Relaxed point defects in MgSe5Zn3Cd (R3m)

Each is one defect in a periodic cell, named by the atoms that it adds and removes. Nearby atoms may have rearranged, and its site needn't be the most stable one. Unless it was free, the lattice is the bulk crystal's, which may come from another functional.

Se in place of one Mg atom (Cd7Mg6Se36Zn21, charge -2), loosely relaxed in r2SCAN+rVV10:
70
Lattice="-8.1638 -7.0701 0 2.0409 -10.6051 0 0 -2.3567 16.8186" pbc="T T T"
Mg -4.173 -14.317 0.079
Mg -4.306 -7.041 0.059
Se -6.817 -6.277 0.341
Se -6.106 -10.56 2.514
Se -2.033 -10.571 2.522
Se 0.063 -7.069 2.524
Se -2.036 -3.537 2.509
Se -4.055 -14.058 2.648
Se -4.014 -7.078 2.636
Se -6.135 -17.686 2.71
Zn 0.031 -4.701 3.234
Zn -6.071 -15.346 3.33
Zn -0.009 -11.788 3.279
Zn -4.065 -11.711 3.318
Zn -6.121 -8.209 3.341
Zn -1.961 -8.233 3.309
Zn -4.061 -4.702 3.304
Se -0.041 -11.804 5.749
Se 0.027 -4.685 5.691
Se -6.122 -15.292 5.788
Se -4.075 -11.741 5.773
Se -6.097 -8.256 5.802
Se -2.006 -8.239 5.757
Se -4.068 -4.702 5.765
Cd -4.076 -16.487 6.823
Cd -6.121 -12.933 6.822
Cd 0.016 -9.45 6.819
Cd -1.993 -5.866 6.784
Cd -0.016 -2.345 6.805
Cd -2.065 -12.966 6.865
Cd -4.038 -9.4 6.865
Se -6.167 -13.019 9.448
Se -0.079 -9.446 9.445
Se -2.027 -5.884 9.407
Se -0.053 -2.383 9.438
Se -4.13 -16.519 9.456
Se -2.094 -12.99 9.491
Se -4.125 -9.457 9.479
Zn -4.061 -7.058 10.142
Zn -6.2 -17.693 10.2
Zn -6.178 -10.67 10.2
Zn -4.125 -14.177 10.282
Zn -2.09 -10.639 10.285
Zn -0.043 -7.104 10.28
Zn -2.083 -3.56 10.279
Se -4.076 -7.063 12.536
Se -6.288 -17.704 12.611
Se -6.236 -10.735 12.61
Se -4.149 -14.181 12.712
Se -0.087 -14.203 12.691
Se -2.134 -10.64 12.71
Se -0.079 -7.146 12.706
Zn -6.29 -8.353 13.057
Zn -6.175 -15.383 13.501
Zn -2.111 -15.381 13.549
Zn -4.17 -11.803 13.5
Zn -0.131 -11.862 13.576
Zn -2.142 -8.295 13.554
Zn -0.117 -4.813 13.579
Se -5.529 -7.877 15.209
Se -6.137 -15.358 15.925
Se 0.097 -11.914 15.92
Se -4.156 -11.765 15.924
Se -0.059 -4.582 15.926
Se -2.129 -15.309 15.986
Se -2.067 -8.323 15.991
Mg -6.26 -12.942 16.728
Mg -2.021 -12.897 16.729
Mg 0.002 -9.578 16.738
Mg -2.022 -5.878 16.711

Se in place of one Mg atom (Cd7Mg6Se36Zn21, charge +1, atomic moments summing to 0.6 μB), relaxed in r2SCAN+rVV10:
70
Lattice="-8.1638 -7.0701 0 2.0409 -10.6051 0 0 -2.3567 16.8186" pbc="T T T"
Mg -4.133 -14.073 0.022
Mg -4.013 -7.081 0
Mg -2.118 -3.53 0.023
Se -7.727 -7.305 0.168
Se -6.132 -10.575 2.548
Se -2.056 -10.57 2.528
Se -4.091 -7.044 2.547
Se -0.018 -7.037 2.533
Se -4.08 -14.115 2.558
Se -2.047 -3.516 2.558
Se -6.132 -17.643 2.727
Zn -4.08 -11.749 3.33
Zn -2.039 -8.223 3.335
Zn -4.08 -4.702 3.345
Zn 0.002 -4.693 3.337
Zn -6.139 -15.195 3.357
Zn -0.091 -11.797 3.355
Zn -6.068 -8.256 3.394
Se -4.082 -11.765 5.749
Se -6.124 -15.306 5.765
Se 0.009 -11.756 5.763
Se -6.116 -8.235 5.801
Se -2.048 -8.233 5.752
Se -4.077 -4.689 5.762
Se -0.003 -4.708 5.754
Cd -4.07 -16.471 6.846
Cd -6.117 -12.944 6.837
Cd -2.039 -12.938 6.835
Cd -0.011 -9.399 6.845
Cd -2.043 -5.884 6.84
Cd -0.002 -2.36 6.841
Cd -4.067 -9.424 6.859
Se -4.095 -16.487 9.471
Se -6.134 -12.956 9.463
Se -2.057 -12.944 9.459
Se -4.091 -9.422 9.483
Se -0.016 -9.415 9.469
Se -2.056 -5.884 9.466
Se -0.019 -2.352 9.467
Zn -6.135 -17.669 10.206
Zn -4.087 -14.131 10.218
Zn -6.134 -10.605 10.207
Zn -2.045 -10.601 10.238
Zn -4.089 -7.063 10.217
Zn -0.01 -7.061 10.217
Zn -2.063 -3.531 10.207
Se -6.155 -17.65 12.659
Se -4.099 -14.123 12.666
Se -0.042 -14.125 12.656
Se -6.132 -10.602 12.663
Se -2.049 -10.595 12.691
Se -4.093 -7.06 12.674
Se -0.024 -7.062 12.669
Zn -6.16 -8.238 13.297
Zn -0.034 -4.688 13.299
Zn -6.127 -15.299 13.422
Zn -2.071 -15.312 13.428
Zn -4.078 -11.781 13.436
Zn -0.003 -11.782 13.443
Zn -2.055 -8.25 13.44
Se -6.019 -8.181 15.801
Se -0.021 -4.823 15.799
Se -6.149 -15.306 15.869
Se -2.082 -15.328 15.878
Se -4.074 -11.769 15.884
Se 0.032 -11.814 15.882
Se -2.012 -8.22 15.887
Mg -6.082 -12.972 16.816
Mg -2.03 -12.973 16.787
Mg 0.01 -9.448 16.794

Se in place of one Mg atom (Cd7Mg6Se36Zn21, charge -1, atomic moments summing to 0.6 μB), loosely relaxed in r2SCAN+rVV10:
70
Lattice="-8.1638 -7.0701 0 2.0409 -10.6051 0 0 -2.3567 16.8186" pbc="T T T"
Mg -4.177 -14.183 0.002
Mg -4.19 -7.095 0.002
Se -7.049 -6.47 0.406
Se -6.132 -10.596 2.517
Se -2.065 -10.609 2.516
Se 0.003 -7.084 2.527
Se -2.058 -3.557 2.51
Se -4.105 -14.151 2.57
Se -4.091 -7.088 2.578
Se -6.184 -17.724 2.789
Zn -4.098 -11.778 3.281
Zn -0.078 -11.838 3.339
Zn -2.026 -8.263 3.295
Zn -4.081 -4.722 3.297
Zn 0.001 -4.72 3.265
Zn -6.147 -15.351 3.361
Zn -6.144 -8.267 3.373
Se -4.093 -11.786 5.732
Se -2.043 -8.247 5.735
Se -4.095 -4.713 5.743
Se 0 -4.698 5.708
Se -6.139 -15.294 5.8
Se -0.057 -11.807 5.783
Se -6.105 -8.275 5.814
Cd -4.092 -16.501 6.822
Cd -6.139 -12.932 6.836
Cd -4.048 -9.451 6.849
Cd -0.015 -9.436 6.822
Cd -2.03 -5.882 6.788
Cd -0.025 -2.356 6.825
Cd -2.089 -12.985 6.869
Se -2.037 -5.882 9.418
Se -4.116 -16.508 9.454
Se -6.158 -13.004 9.46
Se -2.083 -12.977 9.492
Se -4.112 -9.453 9.47
Se -0.058 -9.434 9.452
Se -0.036 -2.376 9.456
Zn -4.068 -7.064 10.15
Zn -6.178 -17.685 10.197
Zn -6.159 -10.658 10.208
Zn -4.113 -14.167 10.267
Zn -2.073 -10.622 10.274
Zn -0.039 -7.091 10.269
Zn -2.071 -3.55 10.264
Se -6.211 -17.683 12.626
Se -6.179 -10.673 12.636
Se -4.053 -7.054 12.57
Se -4.126 -14.157 12.7
Se -0.049 -14.168 12.686
Se -2.076 -10.623 12.705
Se -0.046 -7.093 12.703
Zn -6.172 -8.279 13.066
Zn -6.156 -15.349 13.471
Zn -2.081 -15.338 13.503
Zn -4.114 -11.788 13.475
Zn -2.078 -8.281 13.519
Zn -0.054 -11.83 13.555
Zn -0.07 -4.749 13.554
Se -5.646 -7.944 15.396
Se -6.169 -15.305 15.901
Se -2.088 -15.302 15.938
Se 0.135 -11.866 15.921
Se -4.095 -11.798 15.906
Se -0.018 -4.547 15.926
Se -2.044 -8.273 15.956
Mg -6.214 -12.907 16.75
Mg -1.961 -12.918 16.743
Mg -2.002 -5.845 16.731
Mg -0.004 -9.531 16.755

Se in place of one Cd atom (Cd6Mg7Se36Zn21, charge +2), relaxed in r2SCAN+rVV10:
70
Lattice="-8.1638 -7.0701 0 2.0409 -10.6051 0 0 -2.3567 16.8186" pbc="T T T"
Se -4.054 -14.158 2.508
Se -6.121 -10.575 2.517
Se -4.079 -7.062 2.527
Se -0.027 -7.079 2.52
Se -6.131 -17.652 2.561
Se -2.046 -10.62 2.56
Se -2.019 -3.522 2.563
Zn -4.105 -11.807 3.139
Zn -6.119 -15.28 3.154
Zn 0.033 -4.726 3.175
Zn 0.009 -11.777 3.318
Zn -2.067 -8.26 3.286
Zn -6.11 -8.218 3.282
Zn -4.043 -4.728 3.286
Se -6.108 -15.252 5.707
Se -4.137 -11.812 5.694
Se -2.079 -8.314 5.737
Se -6.176 -8.192 5.733
Se 0.028 -4.768 5.715
Se -4.002 -4.667 5.739
Se 0.022 -11.746 5.769
Se -6.088 -12.969 6.62
Cd -3.966 -16.461 6.885
Cd -1.986 -12.956 6.907
Cd -4.17 -9.356 6.901
Cd -0.049 -9.409 6.929
Cd -2.073 -5.993 6.902
Cd 0.009 -2.342 6.902
Se -4.087 -16.491 9.477
Se -6.125 -12.964 9.5
Se -2.053 -12.953 9.491
Se -4.091 -9.433 9.489
Se 0.006 -9.413 9.507
Se -2.048 -5.894 9.488
Se -0.006 -2.364 9.49
Zn -6.115 -17.681 10.269
Zn -4.076 -14.148 10.277
Zn -6.128 -10.604 10.277
Zn -2.037 -10.602 10.274
Zn -4.087 -7.073 10.272
Zn -0.012 -7.063 10.284
Zn -2.049 -3.539 10.266
Se -6.125 -17.674 12.693
Se -4.083 -14.136 12.698
Se -0.004 -14.139 12.687
Se -6.125 -10.612 12.696
Se -2.04 -10.596 12.695
Se -4.089 -7.069 12.693
Se 0.002 -7.061 12.702
Zn -2.036 -15.321 13.449
Zn 0.002 -11.786 13.45
Zn -6.125 -8.255 13.445
Zn -2.041 -8.243 13.45
Zn -6.118 -15.322 13.454
Zn -4.071 -11.781 13.452
Zn -0.004 -4.708 13.461
Se -6.123 -15.321 15.898
Se -2.032 -15.32 15.896
Se -4.072 -11.783 15.895
Se -0.004 -11.79 15.895
Se -6.126 -8.261 15.887
Se -2.043 -8.237 15.893
Se -0.003 -4.704 15.903
Mg -4.072 -16.507 16.732
Mg -6.12 -12.955 16.74
Mg -0.007 -9.431 16.743
Mg -2.04 -12.968 16.776
Mg 2.039 -12.955 16.778
Mg -4.077 -9.426 16.759
Mg -2.034 -5.888 16.781

Mg in place of one Se atom (Cd7Mg8Se34Zn21, charge +2), relaxed in r2SCAN+rVV10:
70
Lattice="-8.1638 -7.0701 0 2.0409 -10.6051 0 0 -2.3567 16.8186" pbc="T T T"
Mg -2.043 -3.519 -0.001
Se -6.127 -17.666 2.522
Se -4.022 -14.109 2.503
Se -0.056 -7.037 2.531
Se -6.137 -10.597 2.558
Se -2.089 -10.613 2.566
Se -4.018 -7.056 2.574
Se -2.039 -3.552 2.604
Zn -6.117 -15.194 2.659
Zn -5.953 -8.304 3.334
Zn -0.155 -11.855 3.364
Zn -4.117 -11.769 3.373
Zn -2.027 -8.296 3.401
Zn -4.067 -4.733 3.394
Zn 0.017 -4.689 3.406
Mg -6.091 -17.363 5.017
Se -4.291 -11.91 5.799
Se 0.11 -11.661 5.84
Se -1.946 -8.364 5.832
Se -6.115 -8.067 5.813
Se 0.081 -4.928 5.812
Se -4.188 -4.614 5.82
Cd -6.154 -13.626 6.728
Cd -2.153 -5.925 6.821
Cd -4.393 -16.061 6.948
Cd -2.102 -12.825 6.89
Cd -4.034 -9.55 6.891
Cd 0.111 -2.562 6.87
Cd 0.347 -9.05 6.968
Se -6.131 -12.991 9.372
Se -2.036 -5.885 9.448
Se -4.089 -16.469 9.499
Se -2.046 -12.94 9.483
Se -4.109 -9.424 9.477
Se 0.003 -9.41 9.516
Se -0.003 -2.349 9.463
Zn -6.144 -10.649 10.213
Zn -4.057 -7.055 10.222
Zn -2.038 -3.54 10.234
Zn -6.114 -17.67 10.269
Zn -4.115 -14.105 10.278
Zn -2.06 -10.595 10.255
Zn 0.022 -7.042 10.272
Se -6.119 -17.674 12.703
Se -4.085 -14.123 12.706
Se 0.006 -14.121 12.674
Se -6.128 -10.617 12.661
Se -2.05 -10.58 12.691
Se -4.087 -7.053 12.66
Se 0.004 -7.056 12.699
Zn -2.027 -15.307 13.418
Zn -4.082 -11.771 13.448
Zn -0.007 -11.768 13.433
Zn -6.105 -8.261 13.409
Zn -2.045 -8.222 13.428
Zn -0.002 -4.709 13.443
Zn -6.119 -15.316 13.454
Se -6.125 -15.315 15.915
Se -1.999 -15.286 15.875
Se -4.083 -11.766 15.905
Se -0.02 -11.753 15.902
Se -6.1 -8.231 15.883
Se -2.076 -8.206 15.884
Se 0 -4.724 15.908
Mg 0.003 -2.346 16.616
Mg -4.035 -16.46 16.705
Mg -0.045 -9.381 16.73
Mg -6.11 -12.952 16.779
Mg -2.052 -12.951 16.782
Mg -4.072 -9.422 16.792

Mg in place of one Se atom (Cd7Mg8Se34Zn21, charge +4), relaxed in r2SCAN+rVV10:
70
Lattice="-8.1638 -7.0701 0 2.0409 -10.6051 0 0 -2.3567 16.8186" pbc="T T T"
Se -4.005 -14.146 2.446
Se -2.106 -10.556 2.446
Se -3.991 -7.07 2.447
Se -2.08 -3.59 2.448
Se -6.164 -10.664 2.453
Se -0.023 -7.011 2.453
Zn -4.103 -11.797 3.193
Zn -1.966 -8.233 3.308
Zn -4.072 -4.783 3.307
Zn -0.061 -4.677 3.313
Zn -6.103 -14.544 3.438
Zn -0.695 -12.164 3.44
Zn -5.435 -8.644 3.436
Mg -6.12 -17.666 4.936
Se -4.077 -11.797 5.648
Se -6.111 -15.325 5.723
Se 0.007 -11.755 5.712
Se -6.143 -8.25 5.716
Se -2.152 -8.213 5.707
Se 0.012 -4.825 5.707
Se -3.993 -4.646 5.705
Cd -3.875 -16.406 6.931
Cd -3.99 -9.555 6.943
Cd -0.182 -9.286 6.934
Cd -2.044 -5.898 6.915
Cd -0.029 -2.578 6.93
Cd -2.179 -12.999 6.953
Cd -6.073 -12.802 6.96
Se -4.083 -16.497 9.472
Se -6.114 -12.978 9.498
Se -2.022 -12.952 9.492
Se -4.11 -9.428 9.485
Se 0 -9.442 9.472
Se -2.032 -5.887 9.479
Se 0.004 -2.358 9.474
Zn -6.113 -17.683 10.237
Zn -2.055 -10.592 10.244
Zn -4.065 -7.06 10.224
Zn -0.007 -7.089 10.232
Zn -4.054 -14.146 10.251
Zn -6.135 -10.625 10.275
Zn -2.021 -3.546 10.264
Se -2.072 -10.59 12.648
Se -4.059 -7.055 12.634
Se 0.002 -7.107 12.639
Se -6.117 -17.688 12.66
Se -4.073 -14.143 12.653
Se 0.015 -14.128 12.68
Se -6.14 -10.608 12.688
Zn -6.104 -15.327 13.37
Zn -2.03 -15.314 13.375
Zn -4.089 -11.798 13.378
Zn -0.042 -11.75 13.363
Zn -6.066 -8.227 13.362
Zn -2.042 -8.249 13.401
Zn -0.002 -4.783 13.373
Se -6.117 -15.297 15.815
Se -2.06 -15.328 15.82
Se -4.062 -11.8 15.824
Se -0.05 -11.733 15.838
Se -2.039 -8.252 15.843
Se -6.051 -8.222 15.836
Se -0.013 -4.791 15.847
Mg 0.005 -2.362 15.902
Mg -4.108 -16.475 16.658
Mg -6.086 -12.951 16.662
Mg -2.039 -12.998 16.656
Mg -4.048 -9.47 16.66
Mg 0.026 -9.378 16.663
Mg -2.093 -5.902 16.66

Mg in place of one Se atom (Cd7Mg8Se34Zn21, charge -2), relaxed in r2SCAN+rVV10:
70
Lattice="-8.1638 -7.0701 0 2.0409 -10.6051 0 0 -2.3567 16.8186" pbc="T T T"
Mg -6.121 -17.641 0.011
Mg -6.136 -10.591 0.038
Mg -2.051 -10.589 0.024
Mg -4.082 -7.034 0.025
Mg -2.039 -3.497 0.027
Se -3.994 -14.031 2.433
Se -0.179 -6.922 2.446
Se -6.113 -17.669 2.557
Se -6.113 -10.601 2.583
Se -2.048 -10.537 2.576
Se -4.124 -6.981 2.569
Se -2.045 -3.444 2.582
Zn -4.037 -11.76 3.405
Zn -0.008 -11.724 3.374
Zn -6.097 -8.268 3.354
Zn -2.096 -8.176 3.396
Zn -4.092 -4.617 3.401
Zn -0.047 -4.644 3.446
Zn -6.193 -14.778 3.516
Mg -6.071 -16.814 5.159
Se -4.303 -12.079 5.803
Se 0.111 -11.373 5.82
Se -2.295 -8.402 5.793
Se -6.142 -7.996 5.793
Se 0.274 -4.816 5.819
Se -3.814 -4.561 5.806
Cd -6.108 -14.185 6.114
Cd -1.86 -5.993 6.744
Cd -0.019 -2.407 6.685
Cd -1.983 -12.751 6.77
Cd -4.349 -9.675 6.8
Cd -4.106 -15.931 6.932
Cd 0.079 -8.645 7.1
Se -6.112 -12.98 9.319
Se -2.042 -12.981 9.433
Se -1.992 -5.929 9.441
Se 0.023 -2.366 9.396
Se -4.101 -9.476 9.457
Se -4.017 -16.532 9.576
Se -0.033 -9.486 9.656
Zn -2.007 -3.552 10.144
Zn -6.086 -17.706 10.217
Zn -4.156 -14.132 10.2
Zn -6.134 -10.722 10.198
Zn -4.021 -7.112 10.208
Zn 0.112 -7.064 10.23
Zn -2.078 -10.663 10.272
Se -2.021 -3.526 12.628
Se -6.114 -17.689 12.701
Se -4.076 -14.123 12.681
Se -6.132 -10.608 12.679
Se -2.072 -10.619 12.738
Se -4.065 -7.074 12.681
Se 0.009 -7.054 12.701
Zn -6.11 -15.32 13.437
Zn -2.014 -15.308 13.397
Zn 0.003 -11.792 13.445
Zn -6.107 -8.258 13.443
Zn -2.032 -8.241 13.435
Zn -4.109 -11.791 13.489
Zn 0.002 -4.708 13.463
Se -2.003 -15.273 15.848
Se -6.125 -15.294 15.891
Se -4.099 -11.76 15.944
Se -0.009 -11.769 15.904
Se -6.123 -8.231 15.894
Se -2.073 -8.197 15.877
Se 0.001 -4.682 15.916
Mg -4.043 -16.454 16.741
Mg -0.034 -9.386 16.758

Mg in place of one Se atom (Cd7Mg8Se34Zn21, charge +1, atomic moments summing to 0.5 μB), loosely relaxed in r2SCAN+rVV10:
70
Lattice="-8.1638 -7.0701 0 2.0409 -10.6051 0 0 -2.3567 16.8186" pbc="T T T"
Mg -4.063 -7.085 0.006
Mg -2.04 -3.547 0.007
Se -6.103 -17.869 2.39
Se -4.032 -14.165 2.498
Se -6.11 -10.69 2.555
Se -2.059 -10.644 2.573
Se -4.019 -7.113 2.597
Se 0.019 -7.108 2.561
Se -2.042 -3.625 2.605
Zn -6.061 -15.306 3.176
Zn -0.086 -11.901 3.312
Zn -5.981 -8.387 3.316
Zn -4.074 -11.847 3.361
Zn -1.985 -8.304 3.409
Zn -4.094 -4.765 3.39
Zn 0.023 -4.769 3.39
Mg -6.077 -17.4 4.867
Se -4.269 -11.879 5.803
Se 0.105 -11.589 5.809
Se -1.897 -8.363 5.847
Se -6.116 -8.042 5.798
Se -0.004 -4.857 5.818
Se -4.268 -4.634 5.823
Cd -4.612 -15.88 6.846
Cd -6.216 -13.402 6.845
Cd -2.058 -12.834 6.847
Cd -2.225 -5.937 6.809
Cd 0.084 -2.475 6.845
Cd -4.041 -9.499 6.86
Cd 0.498 -8.885 6.928
Se -4.097 -16.448 9.419
Se -2.04 -5.859 9.442
Se -6.138 -12.925 9.485
Se -2.051 -12.923 9.46
Se -4.114 -9.39 9.463
Se -0.016 -9.397 9.482
Se -0.004 -2.305 9.458
Zn -6.117 -17.612 10.244
Zn -6.149 -10.579 10.247
Zn -2.066 -10.573 10.233
Zn -4.079 -7.013 10.2
Zn -2.033 -3.506 10.213
Zn -4.105 -14.12 10.26
Zn 0.002 -7.05 10.267
Se -6.119 -17.663 12.688
Se -4.082 -14.123 12.697
Se 0.004 -14.116 12.658
Se -6.126 -10.588 12.691
Se -2.056 -10.577 12.677
Se -0.012 -7.063 12.696
Se -4.083 -7.039 12.651
Zn -6.124 -15.312 13.447
Zn -2.026 -15.299 13.429
Zn -0.01 -11.761 13.42
Zn -6.101 -8.227 13.426
Zn -0.004 -4.712 13.424
Zn -4.079 -11.771 13.452
Zn -2.055 -8.229 13.452
Se -6.121 -15.323 15.899
Se -2.007 -15.313 15.884
Se -4.077 -11.784 15.91
Se -0.018 -11.77 15.88
Se -6.084 -8.247 15.884
Se -2.048 -8.248 15.908
Se -0.005 -4.754 15.875
Mg 0.008 -2.371 16.603
Mg -4.057 -16.485 16.736
Mg -6.115 -12.966 16.786
Mg -2.039 -12.971 16.799
Mg 0 -9.421 16.787

Mg in place of one Se atom (Cd7Mg8Se34Zn21, charge +3, atomic moments summing to 0.3 μB), relaxed in r2SCAN+rVV10:
70
Lattice="-8.1638 -7.0701 0 2.0409 -10.6051 0 0 -2.3567 16.8186" pbc="T T T"
Se -4.029 -14.14 2.465
Se -6.156 -10.663 2.468
Se -2.101 -10.575 2.471
Se -4.008 -7.052 2.471
Se -0.021 -7.03 2.471
Se -2.058 -3.578 2.471
Zn -4.107 -11.798 3.246
Zn -1.988 -8.245 3.311
Zn -4.076 -4.743 3.314
Zn -0.037 -4.697 3.32
Zn -6.111 -14.782 3.394
Zn -0.482 -12.047 3.394
Zn -5.615 -8.539 3.394
Mg -6.12 -17.668 4.508
Se -6.12 -15.36 5.74
Se -4.081 -11.8 5.684
Se 0.043 -11.747 5.733
Se -6.169 -8.228 5.73
Se -2.134 -8.231 5.717
Se 0.017 -4.801 5.722
Se -4.016 -4.656 5.719
Cd -3.933 -16.425 6.905
Cd -2.107 -12.966 6.91
Cd -6.082 -12.89 6.921
Cd -4.054 -9.513 6.903
Cd -0.142 -9.328 6.91
Cd -2.043 -5.902 6.886
Cd -0.011 -2.524 6.909
Se -4.081 -16.496 9.469
Se -6.119 -12.977 9.487
Se -2.029 -12.952 9.477
Se -4.106 -9.427 9.472
Se -0.003 -9.436 9.471
Se -2.035 -5.887 9.468
Se 0.003 -2.359 9.474
Zn -6.114 -17.679 10.227
Zn -4.062 -14.143 10.242
Zn -2.054 -10.597 10.233
Zn -4.067 -7.064 10.219
Zn -0.008 -7.084 10.232
Zn -2.03 -3.543 10.249
Zn -6.128 -10.623 10.261
Se -2.068 -10.593 12.649
Se -4.062 -7.054 12.638
Se -0.001 -7.098 12.648
Se -6.12 -17.679 12.657
Se -4.073 -14.141 12.656
Se 0.013 -14.131 12.672
Se -6.134 -10.605 12.682
Zn -6.107 -15.323 13.381
Zn -2.029 -15.312 13.387
Zn -4.087 -11.795 13.393
Zn -0.03 -11.756 13.366
Zn -6.08 -8.227 13.362
Zn -2.043 -8.25 13.406
Zn 0.001 -4.765 13.378
Se -6.117 -15.308 15.828
Se -2.051 -15.326 15.835
Se -4.068 -11.795 15.842
Se -0.045 -11.743 15.842
Se -2.037 -8.251 15.85
Se -6.058 -8.223 15.836
Se -0.007 -4.781 15.85
Mg 0.007 -2.359 16.163
Mg -4.098 -16.477 16.693
Mg -6.09 -12.962 16.693
Mg -2.043 -12.992 16.696
Mg -4.051 -9.459 16.697
Mg 0.021 -9.388 16.698
Mg -2.08 -5.903 16.698

Mg in place of one Se atom (Cd7Mg8Se34Zn21, charge -1, atomic moments summing to 0.5 μB), relaxed in r2SCAN+rVV10:
70
Lattice="-8.1638 -7.0701 0 2.0409 -10.6051 0 0 -2.3567 16.8186" pbc="T T T"
Mg -6.134 -10.583 0.032
Mg -2.049 -10.585 0.027
Mg -4.067 -7.037 0.047
Mg -2.039 -3.5 0.033
Se -3.966 -14.015 2.399
Se -0.132 -6.942 2.416
Se -6.118 -17.698 2.523
Se -6.12 -10.616 2.589
Se -2.036 -10.537 2.592
Se -4.087 -7.021 2.61
Se -2.065 -3.497 2.608
Zn -6.091 -8.286 3.328
Zn -6.123 -14.784 3.391
Zn -4.031 -11.752 3.407
Zn -0.023 -11.772 3.35
Zn -2.023 -8.184 3.419
Zn -4.123 -4.657 3.416
Zn -0.041 -4.677 3.422
Mg -6.089 -16.876 5.017
Se -4.322 -11.999 5.81
Se 0.155 -11.49 5.815
Se -2.038 -8.401 5.844
Se -6.161 -8.005 5.783
Se 0.19 -4.896 5.815
Cd -6.158 -14.123 5.932
Se -4.078 -4.602 5.851
Cd -2.027 -5.937 6.743
Cd -2.021 -12.749 6.771
Cd -4.198 -9.554 6.776
Cd 0.056 -2.48 6.752
Cd -4.331 -16.03 7.076
Cd 0.318 -8.869 7.181
Se -6.124 -12.965 9.284
Se -2.054 -12.956 9.428
Se -4.116 -9.443 9.44
Se -2.005 -5.898 9.429
Se 0.013 -2.356 9.422
Se -4.04 -16.495 9.643
Se -0.029 -9.449 9.706
Zn -4.173 -14.067 10.232
Zn -6.138 -10.716 10.197
Zn -4.01 -7.091 10.216
Zn 0.103 -7.006 10.243
Zn -2.033 -3.535 10.167
Zn -6.095 -17.705 10.273
Zn -2.105 -10.64 10.258
Se 0.017 -14.116 12.635
Se -6.112 -17.677 12.734
Se -4.069 -14.099 12.693
Se -6.129 -10.602 12.674
Se -2.077 -10.599 12.721
Se -4.067 -7.059 12.676
Se 0.007 -7.035 12.7
Zn -6.106 -15.292 13.432
Zn -2.011 -15.296 13.401
Zn -0.009 -11.776 13.442
Zn -6.095 -8.257 13.446
Zn -2.034 -8.226 13.434
Zn -4.105 -11.769 13.504
Zn 0.002 -4.695 13.468
Se -1.99 -15.263 15.85
Se -6.12 -15.279 15.882
Se -0.018 -11.763 15.897
Se -6.101 -8.234 15.899
Se -2.077 -8.192 15.878
Se -0.002 -4.681 15.921
Se -4.094 -11.753 15.958
Mg -4.038 -16.446 16.698
Mg -0.028 -9.377 16.718
Mg -6.121 -19.985 16.779

Cd in place of one Se atom (Cd8Mg7Se34Zn21, charge +4), relaxed in r2SCAN+rVV10:
70
Lattice="-8.1638 -7.0701 0 2.0409 -10.6051 0 0 -2.3567 16.8186" pbc="T T T"
Se -4.012 -14.147 2.474
Se -6.166 -10.669 2.478
Se -2.103 -10.557 2.47
Se -4 -7.075 2.477
Se -0.022 -7.012 2.476
Se -2.087 -3.594 2.472
Zn -4.1 -11.798 3.207
Zn -1.97 -8.234 3.322
Zn -4.081 -4.783 3.326
Zn -0.064 -4.678 3.327
Zn -6.106 -14.542 3.473
Zn -0.692 -12.165 3.462
Zn -5.444 -8.65 3.467
Cd -6.113 -17.648 4.81
Se -4.059 -11.77 5.666
Se -0.045 -11.782 5.75
Se -2.12 -8.19 5.723
Se 0.001 -4.802 5.725
Se -4.009 -4.666 5.725
Se -6.117 -15.247 5.778
Se -6.089 -8.286 5.765
Cd -0.167 -9.3 6.95
Cd -2.042 -5.881 6.941
Cd -0.03 -2.551 6.942
Cd -3.902 -16.415 6.95
Cd -2.228 -13.043 6.994
Cd -6.072 -12.706 6.992
Cd -3.912 -9.548 6.988
Se -4.091 -16.489 9.497
Se -6.123 -12.969 9.522
Se -2.026 -12.945 9.523
Se -4.114 -9.418 9.52
Se -0.001 -9.438 9.492
Se -2.041 -5.882 9.503
Se -0.003 -2.348 9.489
Zn -6.118 -17.679 10.268
Zn -4.063 -14.137 10.277
Zn -6.147 -10.615 10.294
Zn -2.055 -10.582 10.269
Zn -0.017 -7.085 10.254
Zn -4.076 -7.048 10.259
Zn -2.019 -3.541 10.283
Se -6.117 -17.689 12.688
Se -4.08 -14.144 12.679
Se 0.018 -14.127 12.7
Se -6.144 -10.601 12.708
Se -2.078 -10.594 12.673
Se 0.001 -7.107 12.662
Se -4.055 -7.047 12.666
Zn -6.108 -15.331 13.401
Zn -2.029 -15.304 13.406
Zn -4.099 -11.798 13.408
Zn -0.047 -11.748 13.39
Zn -2.04 -8.254 13.427
Zn -6.059 -8.22 13.395
Zn 0 -4.789 13.403
Se -6.122 -15.299 15.845
Se -2.066 -15.333 15.849
Se -4.064 -11.802 15.852
Se -0.054 -11.736 15.864
Se -2.042 -8.255 15.867
Se -6.053 -8.225 15.866
Se -0.016 -4.799 15.874
Mg 0.002 -2.367 15.905
Mg -4.114 -16.479 16.689
Mg -6.088 -12.954 16.69
Mg -2.042 -13.002 16.683
Mg -4.05 -9.472 16.691
Mg 0.022 -9.382 16.69
Mg -2.098 -5.907 16.688
